Relaxed structures: amorphous Si8Te58S34

A learned potential made each cell by melting and quenching, and DFT then relaxed it at 0 K.

A cell of the glass, with its volume free (34 S, 8 Si and 58 Te atoms), relaxed in r2SCAN+rVV10:
100
Lattice="14.7558 0 0 0 14.7558 0 0 0 14.7558" pbc="T T T"
Te 8.225 6.157 0.016
Te 4.729 3.939 0.052
Te 1.325 7.559 0.171
Si 0.453 2.508 0.469
S 4.223 13.841 0.744
S 13.413 1.407 0.858
S 14.404 4.467 0.861
Te 13.251 12.752 1.377
Te 9.516 8.105 1.54
S 11.049 3.864 1.821
Te 6.339 9.46 1.828
Te 3.238 6.407 1.883
S 1.928 2.089 1.986
Si 13.069 3.211 1.975
Te 6.966 3.519 1.959
S 9.221 0.306 2.152
Te 1.018 13.153 2.303
Te 12.852 10.196 2.501
Te 9.595 11.406 2.727
Te 3.77 9.082 2.941
Te 7.597 13.433 3.066
Te 5.484 1.566 3.34
S 10.69 0.839 3.463
Te 11.775 7.006 3.585
Si 0.73 1.784 3.724
Te 5.864 5.557 3.878
S 13.77 3.065 3.994
Te 10.158 3.195 3.986
Te 9.069 6.386 4.081
Te 4.563 11.938 4.051
S 0.231 14.513 4.175
Te 0.349 6.859 4.251
Te 13.614 10.789 5.053
Te 1.232 9.262 5.317
S 2.034 2.005 5.41
Te 10.723 12.786 5.351
Te 2.697 4.319 5.503
Te 7.164 9.101 5.544
Te 7.052 1.297 5.565
S 13.124 6.546 5.598
Te 9.891 10.16 5.559
Te 4.497 7.637 5.727
Te 6.09 11.645 6.348
Te 5.993 3.783 6.613
Te 3.963 14.077 6.729
Te 1.793 12.385 7.212
S 10.288 2.024 7.412
Te 8.129 5.932 7.399
S 13.726 1.839 7.467
Te 0.864 5.068 7.488
S 11.384 13.265 7.707
Te 10.962 7.761 8.12
S 13.345 8.481 8.099
S 10.066 9.936 8.1
Te 5.175 6.477 8.307
Te 4.32 10.41 8.389
Te 9.612 14.675 8.414
Si 12.048 2.509 8.527
S 12.007 4.623 8.92
Te 0.789 2.75 8.999
Te 6.384 2.298 9.077
Te 4.024 0.147 9.446
Te 13.524 10.473 9.381
S 2.207 9.005 9.54
Te 6.554 9.51 9.817
Te 2.626 6.702 9.956
Te 8.592 5.423 10.115
Te 14.607 14.33 10.127
Te 2.208 12.785 10.165
Te 7.998 11.783 10.445
S 12.04 1.84 10.586
S 3.061 3.606 10.746
Te 6.073 4.507 10.76
Si 12.199 3.928 10.943
Te 0.266 9.481 11.548
S 8.452 0.362 11.615
S 11.556 7.801 11.647
S 13.837 5.02 11.772
Te 6.268 13.489 11.853
Te 11.458 12.706 11.98
S 3.907 6.829 12.062
S 10.763 4.446 12.446
S 2.734 14.024 12.491
Si 12.175 6.042 12.67
Te 14.005 13.605 12.721
Te 2.385 4.421 12.864
S 5.192 11.537 13.001
S 5.431 2.037 13.316
S 1.231 2.201 13.318
Te 3.011 9.065 13.394
S 9.035 0.808 13.456
Si 11.964 8.659 13.567
S 13.576 10.014 13.562
Si 3.553 12.626 13.833
Te 10.205 13.43 14.244
Te 6.154 8.01 14.266
S 10.289 9.656 14.375
S 12.443 6.817 14.611
Te 6.21 0.25 14.707
S 2.261 11.234 14.726

A cell of the glass, with its volume free (34 S, 8 Si and 58 Te atoms), relaxed in r2SCAN+rVV10:
100
Lattice="14.6514 0 0 0 14.6514 0 0 0 14.6514" pbc="T T T"
S 14.278 0.46 0.087
Te 7.486 9.806 0.105
S 1.942 3.2 0.56
Te 9.927 3.685 0.559
S 12.134 4.854 0.643
Te 3.933 10.991 0.967
Te 10.769 14.494 1.248
S 2.178 7.034 1.345
Te 6.087 7.454 1.441
Si 0.568 8.392 1.567
S 5.859 13.883 1.851
Te 7.09 4.374 2.401
S 13.375 7.701 2.38
S 4.267 12.842 2.562
S 12.315 11.179 2.699
Te 8.773 10.056 2.785
S 0.933 9.984 2.947
Te 12.241 1.165 3.142
Te 7.839 13.073 3.092
Te 9.85 7.389 3.244
Te 0.4 13.797 3.241
Te 4.516 4.007 3.415
Si 13.543 9.572 3.402
Te 1.895 1.393 3.716
Te 5.865 9.029 3.687
Te 7.965 2.153 4
Te 14.611 3.352 4.329
Te 10.506 3.139 4.377
S 3.821 7.784 4.678
Si 11.742 11.207 4.762
S 9.669 10.94 5.1
Te 4.511 0.056 5.226
S 12.965 9.571 5.449
S 3.03 11.007 5.403
Te 6.447 12.773 5.525
S 11.998 5.853 5.778
S 12.085 13.032 5.754
Te 14.513 13.196 5.925
Te 10.054 7.715 5.969
Te 5.135 3.651 6.092
Si 3.095 9.05 6.204
Te 6.393 6.125 6.302
Te 9 14.64 6.472
Te 1.201 4.262 6.63
S 7.648 8.776 6.653
S 1.234 8.126 6.789
Te 9.058 5.183 6.852
Te 11.11 1.676 7.137
Te 2.988 12.681 7.244
Te 13.08 5.646 7.97
S 4.057 8.947 8.134
Te 1.093 1.994 8.379
Te 9.9 11.714 8.438
Te 3.896 1.23 8.496
Si 2.258 7.912 8.638
S 8.023 8.646 8.626
Te 7.294 0.493 8.651
S 1.624 11.464 8.944
Te 7.699 3.153 9.03
Te 14.041 12.608 9.061
S 6.3 11.74 9.171
S 2.677 5.9 9.299
Te 11.423 14.44 9.425
Te 10.684 6.021 9.611
Te 6.952 6.612 9.63
Te 11.238 9.856 10.028
S 1.078 8.503 10.334
Te 13.028 1.809 10.525
S 14.212 5.18 10.614
Te 4.324 11.83 10.696
Te 0.582 14.637 10.723
Si 1.238 6.422 10.826
Te 8.092 11.921 10.829
Te 9.929 3.223 10.872
Te 4.291 0.363 11.124
Te 4.892 7.712 11.414
Te 12.692 11.449 11.733
Te 9.23 0.681 12.035
Te 12.39 6.717 12.04
Te 3.947 3.123 12.065
Te 7.561 8.175 12.063
S 1.304 2.348 12.198
S 1.846 11.866 12.186
S 6.429 3.5 12.62
S 1.841 6.01 12.84
Te 6.016 12.198 12.876
S 3.716 8.993 13.39
Te 11.95 0.873 13.49
S 12.964 4.674 13.503
Te 8.533 5.72 13.718
Te 7.34 1.709 13.911
Te 10.436 7.709 13.911
S 11.553 10.785 13.858
Si 2.111 7.799 13.977
Te 9.448 11.951 13.951
Si 1.356 1.418 14.106
S 0.362 9.038 14.185
S 2.999 0.019 14.407
Te 1.777 12.518 14.387
S 3.873 3.187 14.588

A cell of the glass, with its volume free (34 S, 8 Si and 58 Te atoms), relaxed in r2SCAN+rVV10:
100
Lattice="14.7828 0 0 0 14.7828 0 0 0 14.7828" pbc="T T T"
S 1.073 11.483 0.082
Te 14.563 2.841 0.22
S 13.301 6.339 0.16
S 3.625 2.176 0.309
S 7.598 4.62 0.629
S 4.084 9.35 0.621
Te 10.417 1.574 0.95
S 4.373 5.416 1.27
S 7.371 7.82 1.488
Te 3.672 0.193 1.652
S 1.185 4.292 1.679
S 7.224 14.291 1.702
Si 3.228 3.672 1.829
Te 11.169 13.844 1.916
Si 5.719 9.064 1.957
S 10.236 10.006 2.052
S 12.951 2.958 2.172
Te 10.76 6.006 2.265
S 6.775 10.871 2.391
Si 3.094 9.285 2.521
S 5.906 0.763 2.561
Si 8.293 9.398 2.603
S 1.206 8.353 2.677
S 13.762 11.11 2.776
S 0.161 0.121 3.059
S 2.586 11.258 3.22
Si 0.752 10.276 3.56
Si 13.771 1.695 3.681
S 4.622 8.366 3.67
S 3.758 3.187 3.77
S 10.067 4.211 3.785
Te 6.325 4.291 4.084
Si 10.589 9.512 4.124
S 12.295 8.262 4.336
S 11.885 1.133 4.604
S 8.686 8.78 4.64
Si 13.101 10.238 4.615
Te 8.519 13.529 4.766
S 8.661 4.988 5.005
S 0.2 2.761 5.137
Te 7.685 1.377 5.167
Te 14.351 5.093 5.151
S 11.319 11.18 5.283
Te 3.909 13.669 5.378
S 0.168 10.123 5.631
Te 0.981 14.253 5.682
Te 2.392 5.6 5.869
Te 6.191 10.452 6.288
Te 5.546 5.632 6.359
Te 12.619 14.557 6.45
Te 5.362 0.931 6.791
S 11.307 5.757 6.796
Te 8.043 12.282 7.187
Te 3.81 11.493 7.253
S 10.584 7.517 7.535
Te 2.327 3.068 7.739
Te 13.406 5.346 8.014
Te 1.361 7.324 8.02
Te 9.144 1.069 8.168
Te 6.463 3.511 8.434
Te 3.945 8.443 8.421
Te 1.129 13.414 8.427
Te 11.854 1.558 8.604
Te 8.508 6.957 8.629
Te 3.003 0.498 9.178
Te 3.998 4.281 9.524
Te 13.036 9.584 9.582
Te 9.477 10.467 9.61
Te 10.884 12.865 9.658
S 12.121 6.044 10.247
S 0.297 8.618 10.334
Te 6.128 1.71 10.808
Te 8.505 0.255 10.869
Te 14.659 1.304 11.005
Te 13.236 12.023 10.951
Te 9.333 6.202 11.203
Te 3.628 8.51 11.208
Te 2.911 11.209 11.439
Te 10.71 2.889 11.451
Te 0.884 5.663 11.483
Te 5.953 12.096 11.493
S 12.513 4.634 11.642
Te 6.588 6.006 11.821
Te 6.399 9.307 12.027
Te 1.604 3.046 12.367
Te 9.362 9.689 12.387
Te 2.744 14.257 12.566
Te 12.513 1.15 12.771
Te 0.463 10.228 12.859
Te 6.857 3.548 13.315
S 12.54 7.54 13.531
Te 9.097 12.267 13.476
Te 3.735 5.517 13.739
S 12.863 9.472 13.91
Te 1.087 6.648 14.039
Te 5.018 13.397 13.968
Te 11.722 12.617 14.325
Te 8.124 0.619 14.444
Te 0.806 13.857 14.593
Te 9.9 4.874 14.695

A cell of the glass, with its volume free (34 S, 8 Si and 58 Te atoms), relaxed in r2SCAN+rVV10:
100
Lattice="14.6661 0 0 0 14.6661 0 0 0 14.6661" pbc="T T T"
Te 13.485 1.774 0.019
Te 0.836 10.402 0.331
S 2.173 6.47 0.492
Te 11.569 12.82 0.491
Te 2.017 3.921 0.79
Te 5.047 9.501 0.785
Te 1.274 0.993 0.933
Te 8.913 12.111 0.997
S 4.457 0.357 1.197
Te 10.687 7.064 1.386
Te 6.018 4.391 1.747
S 0.367 12.347 1.701
Te 9.859 2.197 1.969
Te 13.507 4.319 2.036
Te 11.805 0.19 2.589
Te 6.364 7.113 2.717
Te 9.271 9.976 2.684
Te 5.524 11.466 2.675
Te 12.496 8.524 2.886
Te 6.606 0.455 3.083
S 2.506 4.44 3.208
Te 9.917 5.297 3.414
Te 13.333 11.872 3.447
Te 4.524 3.134 3.649
Te 14.414 6.57 3.563
Te 2.831 13.224 3.64
Te 0.155 2.841 4.449
Te 4.1 7.759 4.528
Te 8.212 6.9 4.937
Te 12.1 2.399 4.993
Te 0.583 10.125 5.02
Te 8.501 11.364 5.039
Te 4.982 14.014 5.129
Te 8.462 0.272 5.246
Te 5.534 10.074 5.174
Te 0.729 14.585 5.178
Te 8.221 3.064 5.42
Te 11.075 12.208 5.911
S 2.58 8.927 6.371
S 1.981 5.493 6.806
Te 11.979 6.224 6.837
S 1.912 0.889 6.905
S 6.521 8.459 7.135
S 5.495 4.966 7.22
Te 11.911 9.861 7.184
Te 0.473 11.922 7.183
Te 12.042 0.907 7.35
S 5.527 1.563 7.844
S 8.586 3.39 7.8
Si 1.958 7.423 7.793
Te 9.486 6.754 7.898
Te 8.453 9.498 7.907
Te 2.908 13.045 7.909
Si 3.574 5.118 8.187
Si 6.52 3.401 8.25
Te 6.731 12.22 8.301
S 0.223 8.165 8.634
S 3.947 10.863 8.697
Te 9.148 13.473 8.744
S 13.226 2.261 8.956
Te 13.38 5.808 9.161
S 3.573 7.017 9.166
S 2.866 3.413 9.316
Si 4.599 2.205 9.67
S 12.06 3.721 9.775
Te 12.201 10.593 9.809
S 6.208 3.477 10.368
Te 7.851 0.27 10.743
S 4.256 0.395 10.669
S 9.965 10.312 10.736
S 14.347 13.765 10.685
S 6.691 7.111 10.788
S 9.689 1.762 10.948
S 0.718 0.828 10.981
Te 3.87 11.112 11.082
Te 0.702 10.137 11.224
Te 12.024 0.081 11.305
Te 6.586 11.995 11.472
S 1.182 6.362 11.728
S 10.132 6.862 11.78
Si 5.486 6.429 12.43
Si 8.135 7.247 12.371
Si 10.303 8.959 12.371
Te 2.59 0.728 12.534
S 4.093 4.831 12.501
Te 14.03 7.943 12.64
S 10.916 13.167 12.673
S 4.125 8.025 12.841
Te 0.031 3.689 12.94
S 0.17 11.689 13.041
Si 2.74 6.407 13.14
S 8.374 9.139 13.31
S 11.898 9.423 13.594
S 7.121 5.956 13.743
S 5.887 12.836 13.685
Te 9.767 2.415 13.844
Te 7.816 0.372 13.873
Te 12.799 5.392 14.075
Te 3.662 11.65 14.316
Te 5.467 1.896 14.414

A cell of the glass, with its volume free (34 S, 8 Si and 58 Te atoms), relaxed in r2SCAN+rVV10:
100
Lattice="14.7371 0 0 0 14.7371 0 0 0 14.7371" pbc="T T T"
S 3.187 2.015 0.067
Te 2.078 5.087 0.099
Te 14.352 13.15 0.331
Si 8.872 2.406 0.449
S 7.087 3.573 0.388
S 8.674 6.78 0.455
Te 10.704 11.634 0.506
S 14.684 2.453 0.912
S 8.654 0.438 1.253
Si 8.31 4.941 1.476
S 10.067 3.724 1.631
Te 13.139 0.69 1.671
S 5.847 8.629 1.711
S 7.117 12.074 1.762
Te 14.103 6.514 2.031
Si 7.665 7.583 2.15
Te 1.931 9.601 2.35
Te 12.338 8.528 2.499
Si 6.875 10.19 2.723
S 2.725 11.865 2.779
Te 11.002 13.19 2.939
Te 0.906 13.599 2.862
S 8.724 9.169 3.103
Te 3.622 3.233 3.21
S 7.461 5.765 3.256
S 4.893 14.279 3.395
Te 13.895 10.549 3.622
Si 6.363 12.751 3.648
S 1.315 2.904 3.921
S 7.004 2.422 3.991
S 11.503 5.471 4.293
S 11.583 11.305 4.279
Te 2.946 8.053 4.437
S 5.842 10.844 4.455
Te 12.097 3.014 4.575
Si 6.216 0.592 4.725
S 7.676 13.798 4.972
S 4.369 4.519 5.149
Te 12.636 0.04 5.395
Te 0.677 7.127 5.593
Si 5.946 3.207 5.717
S 1.351 2.141 5.805
Te 2.093 14.276 5.872
S 10.741 5.676 6.162
S 7.654 7.979 6.355
S 5.26 1.307 6.484
Te 13.896 3.759 6.588
Te 10.058 8.68 6.586
Te 3.007 11.484 6.633
S 7.217 4.284 6.996
Te 9.037 2.539 7.072
S 9.454 11.014 7.205
Te 14.514 13.5 7.275
S 12.387 5.697 7.412
Te 10.712 14.627 7.375
Te 12.745 9.969 7.569
Te 5.85 11.454 7.888
Te 0.279 8.47 7.993
Te 4.512 8.875 8.201
Te 3.935 5.791 8.495
Te 7.008 7.436 8.622
S 8.201 10.744 8.787
Te 1.592 11.649 9.01
Te 1.244 5.122 9.087
Te 12.05 2.264 9.179
Te 2.081 2.499 9.348
Te 9.848 7.03 9.285
Te 7.146 14.272 9.253
Te 8.819 1.755 9.727
Te 12.245 12.975 9.686
Te 3.28 13.725 10.12
Te 11.847 9.377 10.529
Te 13.02 4.525 10.65
Te 6.767 4.043 11.134
Te 4.262 9.924 11.148
Te 8.196 12.427 11.112
Te 12.959 0.52 11.159
Te 4.957 1.356 11.468
Te 2.22 8.078 11.511
Te 13.698 11.355 11.526
Te 4.464 5.757 11.589
Te 8.839 6.058 11.737
Te 6.677 8.164 11.924
Te 2.64 2.768 12.138
Te 1.393 14.019 12.142
S 14.218 3.176 12.245
S 13.69 6.927 12.79
Te 10.887 8.582 13.103
S 7.503 13.673 13.176
S 9.672 1.882 13.273
Te 8.538 10.043 13.402
S 4.642 11.081 13.452
S 11.011 13.516 13.759
Si 9.207 14.629 13.976
Te 4.99 0.624 14.215
Te 2.842 12.464 14.194
Te 0.617 7.524 14.303
S 1.073 10.887 14.335
Te 4.511 6.232 14.446
Te 13.572 4.194 14.46

A cell of the glass, with its volume free (34 S, 8 Si and 58 Te atoms), relaxed in r2SCAN+rVV10:
100
Lattice="14.8043 0 0 0 14.8043 0 0 0 14.8043" pbc="T T T"
Te 14.352 1.423 0.031
S 8.217 2.476 0.114
Te 5.161 4.377 0.3
S 5.909 9.384 0.333
Te 6.664 11.74 0.507
Te 0.97 5.26 0.594
Te 10.986 12.69 0.667
Te 8.109 6.112 1.079
Te 0.45 8.097 1.126
Te 3.479 6.383 1.161
Te 10.574 7.492 1.231
Te 9.985 1.758 1.627
Te 12.025 5.132 1.793
Te 3.445 12.238 1.848
Te 14.589 14.165 1.869
Te 5.508 2.601 2.392
Te 2.787 2.112 2.995
Te 12.633 2.257 3.424
S 3.807 9.165 3.386
S 14.001 11.03 3.368
S 8.349 13.361 3.403
Te 13.441 6.66 3.612
Te 9.034 3.297 3.872
Te 0.833 4.97 3.854
Te 4.088 14.112 3.857
S 10.593 10.545 4.179
Te 14.793 0.747 4.319
S 7.237 9.723 4.259
S 6.259 6.738 4.743
S 9.744 6.901 4.686
Si 5.413 8.69 4.69
Si 12.406 11.534 4.71
Si 9.78 12.47 4.691
S 11.647 13.522 4.827
Si 7.996 7.956 5.205
Si 2.803 9.578 5.243
Si 0.175 10.512 5.213
S 5.353 12.413 5.221
Si 7.212 13.425 5.236
S 0.947 8.526 5.389
S 3.363 1.929 5.507
S 2.017 11.553 5.484
Te 4.442 4.078 5.756
S 6.741 0.59 5.867
Te 11.88 3.302 5.908
Te 9.007 1.549 5.962
S 0.417 5.027 6.314
S 13.389 10.967 6.533
S 8.647 12.423 6.488
S 4.391 9.064 6.555
Si 10 6.974 6.865
Te 14.347 2.808 7.131
S 11.989 7.632 7.053
S 8.436 8.412 7.236
Te 2.777 5.054 7.772
S 9.569 5.137 7.805
Te 13.423 14.724 8.151
Te 6.949 5.202 8.311
S 0.997 14.294 8.453
Te 6.003 12.638 8.839
S 9.299 0.037 9.033
Te 5.862 2.009 9.217
S 10.464 1.646 9.273
Te 2.931 10.538 9.343
Te 0.334 9.075 9.399
S 1.641 1.09 9.489
S 4.604 5.453 9.527
Te 12.383 7.799 9.534
Te 11.285 10.674 9.955
Te 13.855 11.622 10.258
Te 11.247 4.659 10.44
Te 0.763 6.083 10.359
Te 7.2 10.852 10.496
S 9.088 7.891 10.612
S 9.637 2.884 10.765
Te 7.222 6.467 10.79
Te 9.876 13.22 10.829
Te 5.449 14.535 10.888
Te 12.844 14.6 11.087
Te 2.267 12.453 11.2
Te 4.877 3.523 11.326
S 0.254 3.788 11.321
Te 5.032 9.166 11.315
Te 0.649 0.806 11.809
Te 2.718 6.783 12.224
Te 13.027 4.154 12.563
Te 7.553 0.479 12.697
Te 13.008 7.71 12.742
S 13.968 11.301 12.854
Te 4.609 12.106 12.916
Te 10.177 7.601 13.035
S 5.439 1.604 13.066
Te 1.33 8.886 13.327
S 12.456 10.136 13.346
S 6.61 8.622 13.422
Te 9.097 4.54 13.809
Te 11.33 0.145 13.94
Te 9.174 11.134 14.121
Te 3.426 14.059 14.565
Te 2.201 2.52 14.748
